Relaxed structures from a DFT study of Co on Mo's site in free-standing monolayer 2H-MoS2

They can include metastable forms and reference structures, such as a clean host or a free molecule. Learned potentials proposed many of the starting structures, and made any amorphous part.

A slab (CoMo35S72, charge -2, net moment 1 μB), relaxed in HSE06:
108
Lattice="18.902 0 0 -9.451 16.3696 0 0 0 19" pbc="T T F"
S 0.014 1.848 7.808
S 15.734 1.83 7.81
S -1.573 4.585 7.828
S 4.649 15.43 7.819
S 7.757 15.397 7.762
S 3.19 1.769 7.939
S 6.304 1.807 7.924
S 9.438 1.818 7.891
S 12.578 1.818 7.854
S 4.733 4.541 7.909
S 7.874 4.549 7.902
S 1.598 4.562 7.855
S 11.018 4.557 7.883
S 14.17 4.565 7.856
S -3.154 7.293 7.874
S 0.002 7.287 7.872
S 3.155 7.279 7.884
S 6.306 7.281 7.899
S 9.452 7.29 7.902
S 12.596 7.295 7.891
S -4.73 10.024 7.908
S -1.583 10.012 7.889
S 1.566 10 7.879
S 4.719 9.994 7.884
S 7.892 10.021 7.907
S 11.031 10.031 7.921
S -3.165 12.741 7.925
S -0.019 12.726 7.888
S 3.119 12.712 7.865
S 6.267 12.696 7.853
S 1.541 15.45 7.87
S -1.591 15.452 7.906
S -6.318 12.783 7.982
S 9.51 12.782 7.954
S -4.755 15.463 7.977
S -8.075 15.603 8.243
Co 18.408 0.2 9.154
Mo -1.568 2.757 9.34
Mo 6.233 16.34 9.33
Mo 11.026 2.729 9.421
Mo 14.172 2.728 9.378
Mo 1.642 2.762 9.41
Mo -3.144 5.461 9.402
Mo 0.001 5.457 9.402
Mo 3.144 5.47 9.434
Mo 6.304 5.466 9.448
Mo 9.453 5.464 9.441
Mo 12.603 5.462 9.421
Mo -4.721 8.188 9.437
Mo -1.574 8.186 9.424
Mo 1.575 8.187 9.427
Mo 4.721 8.187 9.439
Mo 7.876 8.196 9.448
Mo -0.002 10.908 9.435
Mo 3.139 10.906 9.426
Mo 6.284 10.91 9.433
Mo 1.563 13.633 9.423
Mo 4.694 13.631 9.398
Mo 7.824 13.601 9.4
Mo -0.002 16.364 9.438
Mo 3.127 16.361 9.399
Mo 4.743 2.732 9.472
Mo 7.883 2.731 9.453
Mo 11.028 8.196 9.451
Mo -6.289 10.915 9.477
Mo -3.142 10.91 9.456
Mo 9.455 10.931 9.471
Mo -4.705 13.637 9.514
Mo -1.569 13.635 9.456
Mo -3.129 16.359 9.48
Mo 3.197 0.023 9.588
Mo -7.844 13.658 9.602
S 0.02 1.651 10.759
S 7.911 15.496 10.793
S 12.618 1.815 10.944
S 15.772 1.8 10.885
S -1.565 4.517 10.937
S 14.19 4.531 10.944
S 4.717 15.458 10.934
S 6.322 1.825 11.015
S 9.468 1.819 10.983
S 3.152 1.874 11.037
S 11.038 4.546 10.973
S 1.56 4.551 10.973
S 4.723 4.57 10.995
S 7.882 4.556 10.993
S -3.141 7.26 10.968
S -0.002 7.263 10.963
S 3.142 7.28 10.984
S 6.298 7.286 10.991
S 9.452 7.281 10.992
S 12.609 7.269 10.982
S -4.709 9.988 11.004
S -1.564 9.989 10.987
S 1.573 9.998 10.979
S 4.712 10.006 10.982
S 7.862 10.015 10.995
S 11.026 10.006 11.013
S -3.116 12.712 11.024
S 0.012 12.721 10.988
S 3.141 12.73 10.965
S 6.26 12.74 10.966
S 9.4 12.759 11.028
S -1.547 15.452 11.008
S 1.58 15.455 10.97
S -6.252 12.695 11.072
S -4.658 15.453 11.076
S -7.694 15.376 11.238

A slab (CoMo35S72, charge -1, net moment 4 μB), relaxed in HSE06:
108
Lattice="18.902 0 0 -9.451 16.3696 0 0 0 19" pbc="T T F"
S 3.175 1.833 7.948
S -1.565 4.558 7.944
S 1.581 4.554 7.946
S -6.286 12.735 7.944
S 6.269 12.714 7.946
S 4.694 15.441 7.946
S -4.716 15.462 7.946
S 0.012 1.776 8.008
S 6.314 1.821 7.954
S 9.458 1.819 7.953
S 12.606 1.815 7.954
S 15.767 1.802 7.962
S 11.033 4.548 7.954
S 14.184 4.543 7.954
S 4.734 4.558 7.954
S 7.883 4.551 7.953
S -3.149 7.276 7.953
S 0.001 7.278 7.953
S 3.15 7.278 7.951
S 6.304 7.281 7.953
S 9.455 7.281 7.954
S 12.604 7.277 7.953
S -4.724 10.004 7.953
S -1.577 10.002 7.951
S 1.568 10 7.951
S 4.715 9.998 7.951
S 7.875 10.009 7.954
S 11.027 10.012 7.954
S -3.147 12.731 7.953
S -0.007 12.727 7.951
S 3.131 12.721 7.95
S 9.444 12.753 7.962
S 7.843 15.441 7.977
S -7.907 15.492 8.008
S -1.573 15.458 7.951
S 1.565 15.454 7.951
Mo 3.196 0.029 9.5
Co 0.127 0.073 9.5
Mo 4.744 2.739 9.5
Mo 7.886 2.731 9.5
Mo 11.032 2.727 9.5
Mo 14.182 2.723 9.5
Mo -1.573 2.761 9.5
Mo 1.623 2.753 9.5
Mo -3.143 5.458 9.5
Mo 0.005 5.462 9.5
Mo 3.152 5.466 9.5
Mo 6.309 5.464 9.5
Mo 9.458 5.46 9.5
Mo 12.608 5.457 9.5
Mo -4.723 8.186 9.5
Mo -1.575 8.187 9.5
Mo 1.574 8.186 9.5
Mo 4.722 8.184 9.5
Mo 7.878 8.19 9.5
Mo 11.03 8.19 9.5
Mo -6.295 10.918 9.5
Mo -3.149 10.912 9.5
Mo -0.005 10.91 9.5
Mo 3.138 10.906 9.5
Mo 6.285 10.904 9.5
Mo 9.45 10.92 9.5
Mo -7.846 13.627 9.5
Mo -4.719 13.642 9.5
Mo -1.575 13.64 9.5
Mo 1.563 13.634 9.5
Mo 4.699 13.626 9.5
Mo 7.827 13.612 9.5
Mo 6.251 16.341 9.5
Mo -3.141 16.366 9.5
Mo -0.002 16.367 9.5
Mo 3.135 16.36 9.5
S 0.012 1.775 10.991
S 6.314 1.821 11.046
S 9.458 1.819 11.047
S 12.606 1.815 11.046
S 15.767 1.802 11.038
S 11.033 4.548 11.046
S 14.184 4.543 11.046
S 4.734 4.558 11.046
S 7.883 4.551 11.047
S -3.149 7.276 11.047
S 0.001 7.278 11.047
S 3.15 7.278 11.049
S 6.304 7.281 11.047
S 9.455 7.281 11.046
S 12.604 7.277 11.047
S -4.724 10.004 11.047
S -1.577 10.002 11.049
S 1.568 10 11.049
S 4.715 9.998 11.049
S 7.875 10.009 11.046
S 11.027 10.012 11.046
S -3.147 12.731 11.047
S -0.007 12.727 11.049
S 3.131 12.721 11.05
S 9.444 12.753 11.038
S 7.843 15.441 11.023
S -7.907 15.492 10.992
S -1.573 15.458 11.049
S 1.565 15.454 11.049
S 3.175 1.833 11.052
S -1.565 4.558 11.056
S 1.581 4.554 11.054
S -6.286 12.735 11.056
S 6.269 12.714 11.054
S 4.694 15.441 11.054
S -4.716 15.462 11.054

A slab (CoMo35S72, charge +2, net moment 1 μB), relaxed in rev-vdW-DF2:
108
Lattice="19.0201 0 0 -9.5101 16.4719 0 0 0 19" pbc="T T F"
S 3.167 1.822 7.926
S 6.342 1.832 7.928
S 9.504 1.834 7.929
S 12.66 1.838 7.929
S 15.813 1.852 7.92
S -1.59 4.572 7.919
S 1.573 4.552 7.929
S 4.756 4.57 7.93
S 7.922 4.578 7.93
S 11.085 4.582 7.93
S 14.248 4.589 7.929
S -3.173 7.316 7.931
S 0.002 7.31 7.934
S 3.173 7.309 7.934
S 6.342 7.32 7.929
S 9.506 7.323 7.93
S 12.674 7.325 7.929
S -4.753 10.06 7.931
S -1.58 10.059 7.933
S 1.594 10.061 7.933
S 4.767 10.07 7.934
S 7.931 10.068 7.93
S 11.094 10.064 7.928
S -6.32 12.8 7.925
S -3.158 12.804 7.929
S 0.008 12.81 7.932
S 3.18 12.815 7.934
S 6.354 12.834 7.929
S 9.516 12.818 7.926
S -4.735 15.545 7.925
S -1.579 15.558 7.931
S 1.587 15.561 7.931
S 4.756 15.563 7.918
S -0.026 1.707 8.028
S -7.926 15.557 7.985
S 8.019 15.641 8.028
Mo 6.345 0.005 9.5
Mo 9.512 0.005 9.5
Mo 12.681 0.008 9.5
Mo 15.805 0.043 9.5
Mo 1.583 2.731 9.5
Mo 4.753 2.738 9.5
Mo 7.921 2.748 9.5
Mo 11.082 2.752 9.5
Mo 14.24 2.76 9.5
Mo 17.375 2.763 9.5
Mo -0.006 5.47 9.5
Mo 3.167 5.47 9.5
Mo 6.338 5.49 9.5
Mo 9.504 5.494 9.5
Mo 12.668 5.499 9.5
Mo 15.843 5.486 9.5
Mo -1.585 8.227 9.5
Mo 1.589 8.227 9.5
Mo 4.761 8.232 9.5
Mo 7.924 8.238 9.5
Mo 11.091 8.238 9.5
Mo 14.261 8.232 9.5
Mo -3.166 10.976 9.5
Mo 0.007 10.977 9.5
Mo 3.18 10.982 9.5
Mo 6.357 10.994 9.5
Mo 9.516 10.987 9.5
Mo 12.678 10.974 9.5
Mo -7.897 13.707 9.5
Mo -4.743 13.719 9.5
Mo -1.579 13.726 9.5
Mo 1.593 13.731 9.5
Mo 4.77 13.742 9.5
Mo 7.937 13.736 9.5
Co -9.383 16.398 9.5
Mo -6.309 16.457 9.5
S -0.026 1.707 10.973
S -7.926 15.557 11.015
S 8.019 15.641 10.973
S 3.167 1.821 11.075
S 6.342 1.832 11.072
S 9.504 1.834 11.072
S 12.66 1.838 11.071
S 15.813 1.851 11.08
S -1.59 4.572 11.082
S 1.573 4.552 11.071
S 4.756 4.57 11.07
S 7.922 4.578 11.071
S 11.085 4.581 11.071
S 14.248 4.588 11.071
S -3.173 7.316 11.07
S 0.002 7.31 11.067
S 3.173 7.309 11.067
S 6.341 7.32 11.072
S 9.506 7.323 11.071
S 12.674 7.324 11.072
S -4.753 10.06 11.069
S -1.58 10.059 11.068
S 1.594 10.061 11.068
S 4.767 10.07 11.067
S 7.931 10.068 11.07
S 11.094 10.064 11.072
S -6.32 12.8 11.075
S -3.158 12.805 11.071
S 0.009 12.81 11.068
S 3.18 12.816 11.066
S 6.354 12.834 11.071
S 9.516 12.818 11.075
S -4.735 15.545 11.075
S -1.579 15.558 11.069
S 1.588 15.561 11.069
S 4.756 15.563 11.081

A slab (CoMo80S162, charge +2, net moment 1 μB), relaxed in r2SCAN+rVV10:
243
Lattice="28.5506 0 0 -14.2753 24.7256 0 0 0 19" pbc="T T F"
S 3.168 1.821 7.94
S 6.35 1.833 7.942
S 9.521 1.834 7.943
S 12.689 1.835 7.944
S 15.856 1.836 7.943
S 19.021 1.838 7.943
S 22.182 1.843 7.942
S 25.339 1.854 7.935
S -1.595 4.576 7.932
S 1.571 4.554 7.942
S 4.76 4.57 7.944
S 7.933 4.579 7.944
S 11.103 4.582 7.943
S 14.271 4.583 7.943
S 17.437 4.585 7.943
S 20.604 4.588 7.943
S 23.771 4.595 7.942
S -3.181 7.324 7.944
S -0.004 7.313 7.947
S 3.17 7.307 7.946
S 6.345 7.321 7.943
S 9.517 7.327 7.943
S 12.686 7.329 7.943
S 15.855 7.33 7.943
S 19.023 7.332 7.943
S 22.194 7.334 7.943
S -4.763 10.072 7.944
S -1.588 10.065 7.945
S 1.587 10.062 7.945
S 4.76 10.064 7.945
S 7.932 10.071 7.944
S 11.102 10.074 7.943
S 14.272 10.075 7.943
S 17.442 10.076 7.943
S 20.613 10.076 7.943
S -6.346 12.818 7.944
S -3.172 12.816 7.945
S 0.003 12.813 7.945
S 3.176 12.814 7.945
S 6.349 12.818 7.945
S 9.519 12.821 7.944
S 12.689 12.82 7.943
S 15.859 12.82 7.943
S 19.031 12.819 7.944
S -7.93 15.563 7.944
S -4.756 15.564 7.945
S -1.582 15.564 7.945
S 1.592 15.565 7.945
S 4.766 15.568 7.945
S 7.939 15.572 7.945
S 11.108 15.57 7.944
S 14.276 15.566 7.944
S 17.447 15.563 7.944
S -9.514 18.307 7.944
S -6.341 18.31 7.944
S -3.168 18.313 7.945
S 0.005 18.314 7.945
S 3.18 18.317 7.945
S 6.355 18.32 7.945
S 9.532 18.326 7.946
S 12.698 18.318 7.944
S 15.863 18.309 7.942
S -11.081 21.048 7.939
S -7.918 21.055 7.942
S -4.752 21.062 7.944
S -1.582 21.063 7.945
S 1.591 21.064 7.945
S 4.765 21.068 7.945
S 7.94 21.072 7.947
S 11.117 21.088 7.942
S 14.282 21.072 7.94
S -9.493 23.798 7.939
S -6.336 23.811 7.944
S -3.168 23.812 7.944
S 0.001 23.812 7.944
S 3.171 23.814 7.944
S 6.342 23.819 7.944
S 9.515 23.819 7.932
S -0.026 1.704 8.042
S -12.686 23.808 7.999
S 12.786 23.896 8.042
Mo 6.353 0.004 9.5
Mo 9.522 0.003 9.5
Mo 12.691 0.003 9.5
Mo 15.86 0.004 9.5
Mo 19.03 0.007 9.5
Mo 22.203 0.011 9.5
Mo 25.331 0.042 9.5
Mo 1.58 2.735 9.5
Mo 4.757 2.737 9.5
Mo 7.933 2.748 9.5
Mo 11.103 2.751 9.5
Mo 14.272 2.752 9.5
Mo 17.438 2.753 9.5
Mo 20.603 2.756 9.5
Mo 23.764 2.763 9.5
Mo 26.905 2.767 9.5
Mo -0.009 5.472 9.5
Mo 3.167 5.469 9.5
Mo 6.344 5.49 9.5
Mo 9.517 5.496 9.5
Mo 12.686 5.498 9.5
Mo 15.854 5.5 9.5
Mo 19.021 5.502 9.5
Mo 22.19 5.505 9.5
Mo 25.367 5.492 9.5
Mo -1.591 8.231 9.5
Mo 1.585 8.226 9.5
Mo 4.758 8.229 9.5
Mo 7.93 8.239 9.5
Mo 11.101 8.243 9.5
Mo 14.271 8.245 9.5
Mo 17.44 8.246 9.5
Mo 20.61 8.247 9.5
Mo 23.784 8.241 9.5
Mo -3.174 10.983 9.5
Mo 0.001 10.978 9.5
Mo 3.174 10.979 9.5
Mo 6.346 10.984 9.5
Mo 9.518 10.989 9.5
Mo 12.687 10.99 9.5
Mo 15.857 10.99 9.5
Mo 19.028 10.99 9.5
Mo 22.202 10.988 9.5
Mo -4.759 13.732 9.5
Mo -1.584 13.73 9.5
Mo 1.59 13.731 9.5
Mo 4.764 13.733 9.5
Mo 7.936 13.738 9.5
Mo 11.105 13.738 9.5
Mo 14.275 13.736 9.5
Mo 17.445 13.734 9.5
Mo 20.618 13.733 9.5
Mo -6.344 16.48 9.5
Mo -3.17 16.481 9.5
Mo 0.005 16.481 9.5
Mo 3.179 16.483 9.5
Mo 6.354 16.487 9.5
Mo 9.528 16.491 9.5
Mo 12.693 16.487 9.5
Mo 15.862 16.482 9.5
Mo 19.034 16.478 9.5
Mo -7.928 19.226 9.5
Mo -4.756 19.229 9.5
Mo -1.582 19.23 9.5
Mo 1.592 19.232 9.5
Mo 4.768 19.236 9.5
Mo 7.944 19.239 9.5
Mo 11.122 19.248 9.5
Mo 14.283 19.237 9.5
Mo 17.448 19.222 9.5
Mo -12.655 21.958 9.5
Mo -9.503 21.97 9.5
Mo -6.339 21.978 9.5
Mo -3.169 21.98 9.5
Mo 0.004 21.98 9.5
Mo 3.177 21.983 9.5
Mo 6.351 21.988 9.5
Mo 9.532 21.998 9.5
Mo 12.697 21.989 9.5
Co -14.145 24.65 9.5
Mo -11.068 24.707 9.5
S -0.026 1.704 10.958
S -12.686 23.808 11.001
S 12.786 23.896 10.958
S 3.168 1.821 11.06
S 6.35 1.833 11.058
S 9.521 1.834 11.057
S 12.689 1.835 11.057
S 15.856 1.836 11.057
S 19.021 1.838 11.058
S 22.182 1.842 11.058
S 25.339 1.854 11.065
S -1.595 4.575 11.068
S 1.571 4.554 11.059
S 4.76 4.57 11.057
S 7.933 4.579 11.057
S 11.103 4.582 11.057
S 14.271 4.583 11.057
S 17.437 4.585 11.057
S 20.604 4.588 11.057
S 23.771 4.594 11.058
S -3.181 7.323 11.057
S -0.004 7.313 11.054
S 3.17 7.307 11.055
S 6.345 7.321 11.057
S 9.517 7.327 11.057
S 12.686 7.329 11.057
S 15.855 7.33 11.057
S 19.023 7.332 11.057
S 22.194 7.334 11.058
S -4.763 10.072 11.057
S -1.588 10.065 11.056
S 1.587 10.062 11.055
S 4.76 10.064 11.055
S 7.932 10.071 11.057
S 11.102 10.074 11.057
S 14.272 10.075 11.057
S 17.442 10.076 11.057
S 20.613 10.076 11.057
S -6.346 12.818 11.057
S -3.172 12.816 11.056
S 0.003 12.813 11.055
S 3.176 12.814 11.055
S 6.349 12.818 11.056
S 9.519 12.821 11.057
S 12.689 12.82 11.057
S 15.859 12.82 11.057
S 19.031 12.819 11.057
S -7.93 15.563 11.057
S -4.756 15.564 11.056
S -1.582 15.564 11.055
S 1.592 15.565 11.055
S 4.766 15.568 11.055
S 7.939 15.572 11.055
S 11.108 15.57 11.057
S 14.276 15.566 11.057
S 17.447 15.563 11.057
S -9.514 18.307 11.056
S -6.341 18.31 11.056
S -3.168 18.313 11.056
S 0.005 18.314 11.056
S 3.18 18.317 11.055
S 6.355 18.32 11.055
S 9.532 18.326 11.054
S 12.698 18.319 11.057
S 15.863 18.309 11.059
S -11.081 21.048 11.061
S -7.918 21.055 11.058
S -4.752 21.062 11.056
S -1.582 21.063 11.056
S 1.591 21.064 11.056
S 4.765 21.068 11.056
S 7.941 21.072 11.053
S 11.117 21.088 11.058
S 14.282 21.072 11.06
S -9.493 23.798 11.061
S -6.336 23.811 11.056
S -3.168 23.812 11.057
S 0.001 23.812 11.057
S 3.171 23.814 11.057
S 6.343 23.819 11.056
S 9.515 23.819 11.068

A slab (CoMo35S72, charge +1, net moment 2 μB), relaxed in rev-vdW-DF2:
108
Lattice="19.0201 0 0 -9.5101 16.4719 0 0 0 19" pbc="T T F"
S 3.139 1.826 7.929
S 6.329 1.832 7.918
S 9.504 1.833 7.919
S 12.673 1.838 7.923
S 15.843 1.854 7.935
S -1.587 4.57 7.936
S 1.568 4.558 7.942
S 4.745 4.566 7.926
S 7.917 4.573 7.92
S 11.088 4.576 7.921
S 14.257 4.582 7.926
S -3.17 7.317 7.921
S 0.001 7.314 7.928
S 3.168 7.311 7.926
S 6.335 7.314 7.919
S 9.505 7.315 7.917
S 12.677 7.317 7.917
S -4.749 10.056 7.912
S -1.578 10.061 7.918
S 1.592 10.064 7.92
S 4.762 10.066 7.919
S 7.925 10.06 7.911
S 11.096 10.054 7.907
S -6.314 12.786 7.894
S -3.156 12.804 7.909
S 0.009 12.812 7.916
S 3.179 12.816 7.918
S 6.347 12.823 7.908
S 9.512 12.802 7.895
S -7.907 15.523 7.914
S -4.746 15.548 7.909
S -1.581 15.559 7.916
S 1.59 15.563 7.918
S 4.767 15.568 7.913
S 8 15.606 7.971
S -0.024 1.72 8.056
Co -9.392 16.271 9.407
Mo 6.338 0.001 9.483
Mo 9.511 0.003 9.486
Mo 12.685 0.005 9.488
Mo 15.831 0.036 9.494
Mo 1.559 2.738 9.52
Mo 4.741 2.734 9.494
Mo 7.916 2.743 9.489
Mo 11.085 2.747 9.49
Mo 14.25 2.756 9.5
Mo 17.396 2.771 9.538
Mo -0.008 5.49 9.507
Mo 3.166 5.48 9.498
Mo 6.333 5.485 9.491
Mo 9.502 5.489 9.488
Mo 12.671 5.494 9.491
Mo 15.842 5.496 9.497
Mo -1.585 8.235 9.491
Mo 1.587 8.235 9.492
Mo 4.758 8.234 9.489
Mo 7.922 8.233 9.485
Mo 11.091 8.233 9.483
Mo 14.262 8.233 9.486
Mo -3.166 10.978 9.482
Mo 0.006 10.982 9.485
Mo 3.178 10.984 9.485
Mo 6.352 10.99 9.481
Mo 9.515 10.977 9.474
Mo 12.681 10.97 9.477
Mo -7.895 13.701 9.457
Mo -4.746 13.714 9.475
Mo -1.58 13.726 9.482
Mo 1.592 13.731 9.484
Mo 4.77 13.737 9.483
Mo 7.936 13.734 9.469
Mo -6.335 16.449 9.481
S 7.931 10.068 11.049
S 11.094 10.063 11.049
S -6.328 12.799 11.045
S -3.163 12.807 11.049
S 6.36 12.832 11.048
S 9.519 12.815 11.036
S -4.749 15.54 11.048
S -7.951 15.551 10.975
S 8.022 15.626 10.964
S 3.153 1.809 11.066
S 6.333 1.825 11.058
S 9.502 1.83 11.058
S 12.665 1.832 11.062
S 15.82 1.84 11.086
S -0.031 1.868 11.106
S -1.599 4.606 11.089
S 1.577 4.577 11.075
S 4.751 4.566 11.064
S 7.919 4.573 11.058
S 11.085 4.577 11.059
S 14.25 4.587 11.067
S -3.175 7.329 11.061
S 0 7.33 11.064
S 3.172 7.319 11.059
S 6.339 7.319 11.058
S 9.506 7.32 11.054
S 12.674 7.324 11.056
S -4.754 10.064 11.05
S -1.582 10.069 11.054
S 1.592 10.071 11.055
S 4.766 10.073 11.051
S 0.006 12.814 11.052
S 3.181 12.817 11.05
S -1.585 15.556 11.052
S 1.588 15.56 11.054
S 4.764 15.558 11.061

A slab (CoMo80S162, charge +1, net moment 2 μB), relaxed in r2SCAN+rVV10:
243
Lattice="28.5506 0 0 -14.2753 24.7256 0 0 0 19" pbc="T T F"
S 3.138 1.824 7.948
S 6.333 1.833 7.935
S 9.512 1.833 7.933
S 12.686 1.833 7.933
S 15.858 1.834 7.933
S 19.03 1.836 7.936
S 22.2 1.841 7.941
S 4.747 4.568 7.943
S 7.923 4.576 7.937
S 11.098 4.578 7.934
S 14.27 4.579 7.933
S 17.442 4.581 7.935
S 20.613 4.584 7.938
S 23.782 4.589 7.944
S -3.178 7.33 7.941
S -0.005 7.323 7.946
S 3.166 7.315 7.943
S 6.339 7.318 7.938
S 9.512 7.323 7.934
S 12.684 7.324 7.933
S 15.856 7.325 7.933
S 19.028 7.327 7.934
S 22.2 7.33 7.937
S -4.761 10.075 7.934
S -1.587 10.072 7.937
S 1.586 10.069 7.938
S 4.757 10.067 7.937
S 7.928 10.069 7.934
S 11.099 10.07 7.932
S 14.271 10.07 7.931
S 17.444 10.071 7.931
S 20.616 10.073 7.932
S -6.344 12.818 7.93
S -3.17 12.82 7.932
S 0.003 12.819 7.934
S 3.175 12.818 7.934
S 6.346 12.818 7.933
S 9.517 12.818 7.931
S 12.687 12.816 7.929
S 15.859 12.815 7.928
S 19.033 12.816 7.929
S -7.927 15.56 7.927
S -4.755 15.565 7.929
S -1.582 15.567 7.931
S 1.591 15.568 7.932
S 4.764 15.569 7.932
S 7.936 15.57 7.931
S 11.105 15.566 7.927
S 14.275 15.561 7.925
S 17.449 15.559 7.925
S -9.509 18.301 7.923
S -6.338 18.309 7.926
S -3.167 18.314 7.929
S 0.006 18.317 7.931
S 3.179 18.318 7.932
S 6.353 18.32 7.931
S 9.527 18.322 7.929
S 12.693 18.312 7.923
S 15.865 18.303 7.92
S -11.075 21.034 7.912
S -7.917 21.053 7.922
S -4.753 21.062 7.928
S -1.582 21.064 7.93
S 1.591 21.066 7.932
S 4.766 21.069 7.932
S 7.94 21.072 7.932
S 11.111 21.077 7.923
S 14.28 21.057 7.912
S -12.67 23.775 7.936
S -9.506 23.799 7.926
S -6.342 23.811 7.93
S -3.171 23.812 7.931
S 0.002 23.812 7.932
S 3.175 23.814 7.934
S 6.35 23.819 7.935
S 9.527 23.823 7.93
S 25.372 1.856 7.952
S -1.592 4.58 7.953
S 1.567 4.567 7.959
S 12.764 23.86 7.988
S -0.02 1.742 8.055
Co 14.388 24.516 9.427
Mo 6.344 -0.001 9.486
Mo 9.516 0 9.487
Mo 12.689 0.001 9.488
Mo 15.862 0.003 9.489
Mo 19.035 0.005 9.491
Mo 22.211 0.007 9.493
Mo 25.359 0.034 9.497
Mo 1.554 2.747 9.523
Mo 4.742 2.735 9.498
Mo 7.923 2.744 9.491
Mo 11.098 2.747 9.489
Mo 14.271 2.748 9.489
Mo 17.442 2.75 9.491
Mo 20.612 2.753 9.495
Mo 23.779 2.76 9.504
Mo 26.929 2.775 9.538
Mo -0.01 5.497 9.511
Mo 3.166 5.484 9.503
Mo 6.337 5.487 9.495
Mo 9.511 5.492 9.491
Mo 12.684 5.494 9.489
Mo 15.855 5.495 9.49
Mo 19.026 5.498 9.492
Mo 22.196 5.502 9.497
Mo 25.367 5.505 9.503
Mo -1.591 8.244 9.497
Mo 1.584 8.239 9.497
Mo 4.755 8.235 9.494
Mo 7.927 8.237 9.491
Mo 11.099 8.239 9.489
Mo 14.27 8.241 9.488
Mo 17.441 8.242 9.489
Mo 20.613 8.245 9.491
Mo 23.786 8.247 9.493
Mo -3.174 10.991 9.49
Mo 0 10.989 9.492
Mo 3.173 10.987 9.491
Mo 6.344 10.986 9.49
Mo 9.515 10.987 9.488
Mo 12.686 10.987 9.487
Mo 15.857 10.987 9.486
Mo 19.03 10.988 9.487
Mo 22.203 10.99 9.488
Mo -7.931 13.733 9.485
Mo -4.758 13.735 9.486
Mo -1.584 13.737 9.488
Mo 1.589 13.737 9.489
Mo 4.762 13.737 9.488
Mo 7.934 13.737 9.487
Mo 11.104 13.735 9.485
Mo 14.274 13.733 9.484
Mo 17.446 13.731 9.484
Mo -6.342 16.48 9.483
Mo -3.169 16.483 9.485
Mo 0.004 16.485 9.486
Mo 3.178 16.486 9.487
Mo 6.352 16.488 9.486
Mo 9.525 16.488 9.484
Mo 12.692 16.483 9.481
Mo 15.863 16.477 9.48
Mo 19.036 16.474 9.482
Mo -7.926 19.223 9.48
Mo -4.755 19.229 9.483
Mo -1.582 19.232 9.485
Mo 1.592 19.234 9.487
Mo 4.767 19.236 9.487
Mo 7.942 19.238 9.485
Mo 11.118 19.241 9.481
Mo 14.283 19.227 9.475
Mo 17.452 19.215 9.477
Mo -12.654 21.951 9.463
Mo -9.505 21.962 9.478
Mo -6.341 21.976 9.483
Mo -3.17 21.979 9.485
Mo 0.003 21.98 9.487
Mo 3.177 21.982 9.488
Mo 6.353 21.986 9.488
Mo 9.531 21.99 9.486
Mo 12.696 21.987 9.473
Mo -11.093 24.697 9.486
S 6.339 1.825 11.048
S 9.514 1.83 11.045
S 12.686 1.832 11.045
S 15.857 1.833 11.046
S 19.026 1.834 11.049
S 7.927 4.574 11.048
S 11.099 4.577 11.046
S 14.27 4.579 11.046
S 17.44 4.581 11.047
S 6.342 7.321 11.049
S 9.514 7.323 11.047
S 12.685 7.325 11.045
S 15.855 7.327 11.045
S 19.026 7.33 11.047
S -4.763 10.079 11.047
S -1.589 10.079 11.049
S 1.587 10.075 11.049
S 4.759 10.071 11.047
S 7.93 10.071 11.045
S 11.101 10.072 11.044
S 14.271 10.072 11.043
S 17.443 10.074 11.044
S 20.615 10.077 11.045
S -6.345 12.821 11.043
S -3.172 12.823 11.044
S 0.002 12.823 11.045
S 3.176 12.822 11.045
S 6.348 12.821 11.044
S 9.518 12.82 11.042
S 12.688 12.819 11.041
S 15.859 12.818 11.041
S 19.032 12.819 11.041
S -7.929 15.563 11.04
S -4.756 15.567 11.041
S -1.583 15.569 11.042
S 1.591 15.57 11.043
S 4.765 15.571 11.042
S 7.938 15.572 11.041
S 11.107 15.569 11.04
S 14.276 15.564 11.038
S 17.448 15.562 11.038
S -9.512 18.304 11.036
S -6.341 18.311 11.038
S -3.169 18.315 11.04
S 0.005 18.317 11.042
S 3.179 18.319 11.042
S 6.354 18.32 11.041
S 9.531 18.323 11.038
S 12.698 18.317 11.035
S 15.863 18.307 11.035
S -11.087 21.043 11.035
S -7.922 21.052 11.038
S -4.755 21.061 11.04
S -1.583 21.063 11.041
S 1.59 21.065 11.043
S 4.766 21.067 11.043
S 7.942 21.069 11.04
S 11.122 21.081 11.038
S 14.286 21.066 11.026
S -12.702 23.797 10.976
S -9.506 23.79 11.038
S -6.343 23.807 11.041
S -3.172 23.809 11.042
S 0 23.811 11.044
S 3.173 23.812 11.045
S 6.348 23.815 11.046
S 12.787 23.874 10.957
S 3.151 1.808 11.056
S 22.192 1.836 11.054
S 25.352 1.843 11.075
S -0.029 1.86 11.088
S -1.603 4.61 11.078
S 1.576 4.584 11.066
S 4.754 4.567 11.055
S 20.609 4.584 11.051
S 23.776 4.594 11.059
S -3.182 7.339 11.054
S -0.005 7.337 11.057
S 3.17 7.322 11.053
S 22.197 7.335 11.05
S 9.526 23.812 11.053
